Relaxed point defects in Li3Tl3Cu2In2S10 (C2)

Each is one defect in a periodic cell, named by the atoms that it adds and removes. Nearby atoms may have rearranged, and its site needn't be the most stable one. Unless it was free, the lattice is the bulk crystal's, which may come from another functional.

One Cu vacancy (Cu7In8Li12S40Tl12), relaxed in r2SCAN:
79
Lattice="11.3061 0 -0.0015 5.6516 0 11.3509 -8.4774 -14.1632 -17.0263" pbc="T T T"
Tl -5.614 -14.125 -14.164
Tl 0.007 -14.137 -14.195
S -4.301 -12.688 -12.587
S 1.349 -12.662 -12.593
Li -2.831 -14.156 -11.371
Cu 0.001 -11.267 -11.352
Li 2.834 -14.156 -11.332
S -1.346 -12.662 -10.11
S 4.304 -12.688 -10.116
S -4.36 -9.904 -10.02
S 1.287 -9.899 -10.005
Tl 2.848 -11.358 -8.561
Tl -0.004 -14.137 -8.508
Tl 5.617 -14.125 -8.539
Tl -2.868 -11.27 -8.543
Li 0.001 -8.489 -8.503
Li 5.677 -8.499 -8.54
S 1.432 -7.078 -7.137
S 7.082 -7.073 -7.142
S -1.285 -9.922 -7.006
S 4.358 -9.918 -7.034
S 1.346 -12.66 -6.906
S 7.009 -12.684 -6.924
Li 2.827 -14.161 -5.676
Cu -0.002 -11.285 -5.654
Cu 5.657 -11.285 -5.699
In -2.826 -8.504 -5.675
In 2.827 -8.519 -5.676
In -0.001 -5.682 -5.677
In 5.655 -5.682 -5.675
S -1.355 -12.684 -4.428
S 4.308 -12.66 -4.446
S 1.297 -9.918 -4.318
S 6.94 -9.922 -4.346
S -1.428 -7.073 -4.211
S 4.223 -7.078 -4.215
S 1.319 -4.253 -4.127
S 6.972 -4.244 -4.13
Tl 2.806 -11.358 -2.791
Tl 8.523 -11.27 -2.809
Li -0.023 -8.499 -2.812
Li 5.653 -8.489 -2.849
Li 2.825 -5.663 -2.836
Li 8.477 -5.655 -2.841
Cu -0.005 -2.873 -2.837
Cu 5.654 -2.867 -2.835
S 4.33 -4.25 -1.551
S 1.442 -7.081 -1.461
S 7.066 -7.065 -1.477
S 9.991 -4.258 -1.548
S 1.232 -1.49 -1.491
S 6.893 -1.491 -1.481
S 4.368 -9.899 -1.347
S 10.014 -9.904 -1.333
In 2.821 -8.513 0.038
In 8.485 -8.513 -0.04
In 0 -5.703 0
In 5.653 -5.678 -0.001
Tl 2.821 -2.851 0.001
Tl 8.485 -2.851 -0.002
S 4.24 -7.065 1.475
S 9.864 -7.081 1.459
S 1.315 -4.258 1.547
S 6.976 -4.25 1.549
S 4.413 -1.491 1.48
S 10.074 -1.49 1.49
Li 2.829 -5.655 2.839
Li 8.481 -5.663 2.834
Cu 5.652 -2.867 2.834
Cu 11.311 -2.873 2.836
S 9.988 -4.253 4.125
S 4.334 -4.244 4.128
S 6.895 -1.49 4.178
S 12.545 -1.481 4.173
Tl 2.826 -2.829 5.675
Tl 8.479 -2.848 5.675
S 4.413 -1.481 7.176
S 10.063 -1.49 7.171
Li 5.652 0.001 11.351
